Relaxed surfaces of HgAl2Se4 (I-4)

Miller indices refer to the conventional cell with roughly a = 5.7 Å, c = 10.8 Å. A slab's termination, or an adsorbate's site, needn't be the most stable one. Unless it was free, the lattice is the bulk crystal's, which may come from another functional.

A (100) slab (8 Al, 4 Hg and 16 Se atoms), relaxed in r2SCAN+rVV10:
28
Lattice="5.7631 0 0 0 10.7585 0 0 0 25.9537" pbc="T T F"
Se 1.029 6.54 6.94
Se 4.318 9.418 7.227
Al 0.025 8.014 8.432
Hg 2.718 6.128 8.689
Al 3.245 10.316 9.02
Se 4.215 1.503 9.92
Se 1.463 9.234 10.022
Se 1.394 3.911 10.124
Se 4.531 6.91 10.257
Al 2.849 2.695 11.532
Al 0.029 5.27 11.491
Hg 5.742 0.069 11.62
Se 1.316 6.847 12.802
Se 4.471 3.85 12.889
Se 4.174 9.229 13.065
Se 1.565 1.468 13.152
Hg 2.902 5.449 14.334
Al 0.033 8.074 14.422
Al 2.853 10.649 14.463
Se 4.114 1.531 15.697
Se 1.488 9.29 15.83
Se 1.418 3.855 15.932
Se 4.43 6.882 16.034
Al 5.399 4.937 16.934
Hg 0.164 0.749 17.265
Al 2.856 2.635 17.522
Se 4.326 4.039 18.727
Se 1.853 1.161 19.014

A (211) slab (10 Al, 5 Hg and 20 Se atoms), relaxed in r2SCAN+rVV10 with the first 13 atoms held:
35
Lattice="6.7486 0 0 -0.6337 10.5626 0 0 0 26.5582" pbc="T T F"
Se 3.792 9.519 11.092
Al 5.201 5.207 11.456
Se 2.996 6.005 11.969
Hg 4.288 1.425 12.083
Se 1.765 2.226 12.377
Se 0.581 9.073 12.894
Al 1.827 4.421 13.336
Se 6.253 4.95 13.598
Al 0.914 0.638 13.963
Se 5.457 1.436 14.475
Hg 6.115 7.418 14.589
Se 3.592 8.22 14.883
Se 3.042 4.504 15.4
Se 4.378 0.869 7.415
Se 3.018 7.632 7.592
Se 1.629 3.773 7.955
Hg 0.058 1.699 8.108
Al 3.444 2.613 8.71
Al 2.911 9.56 8.846
Hg 2.012 6.364 9.543
Se 0.711 10.4 9.469
Se 6.092 6.749 9.868
Se 5.198 3.135 10.218
Al 6.102 8.94 10.849
Al 3.694 10.385 15.906
Se 1.999 0.415 16.071
Al 2.765 6.626 16.502
Se 0.535 7.424 17.023
Hg 2.172 2.807 17.337
Se 6.289 3.534 17.397
Al 5.785 5.765 17.751
Se 4.741 10.396 18.001
Al 4.825 2.01 18.507
Se 3.822 6.547 18.598
Se 3.072 2.753 19.735

A (100) slab (12 Al, 6 Hg and 24 Se atoms), relaxed in r2SCAN+rVV10 with the first 18 atoms held:
42
Lattice="5.7631 0 0 0 10.7585 0 0 0 31.7168" pbc="T T F"
Se 1.351 6.875 12.833
Se 4.466 3.884 12.887
Se 1.531 1.496 13.121
Se 4.179 9.263 13.067
Al 2.882 0 14.418
Hg 2.882 5.379 14.418
Al 0 8.069 14.418
Se 4.232 1.496 15.715
Se 1.585 9.263 15.768
Se 1.297 3.884 15.949
Se 4.412 6.875 16.002
Hg 0 0 17.299
Al 2.882 2.69 17.299
Al 0 5.379 17.299
Se 4.466 3.884 18.65
Se 1.351 6.875 18.596
Se 4.179 9.263 18.83
Se 1.531 1.496 18.884
Se 1.038 6.553 6.942
Se 4.333 9.445 7.221
Al 0.03 8.03 8.428
Hg 2.724 6.15 8.698
Al 3.254 10.349 9.006
Se 4.206 1.54 9.91
Se 1.48 9.249 10.012
Se 1.386 3.957 10.129
Se 4.537 6.947 10.261
Al 2.845 2.739 11.528
Al 0.043 5.322 11.518
Hg 5.739 0.069 11.57
Hg 2.906 5.448 20.147
Al 0.036 8.119 20.189
Al 2.839 10.701 20.199
Se 4.108 1.567 21.455
Se 1.495 9.337 21.588
Se 1.401 3.869 21.705
Se 4.438 6.919 21.807
Al 5.391 4.97 22.711
Hg 0.157 0.771 23.018
Al 2.851 2.65 23.289
Se 4.312 4.065 24.496
Se 1.844 1.174 24.775
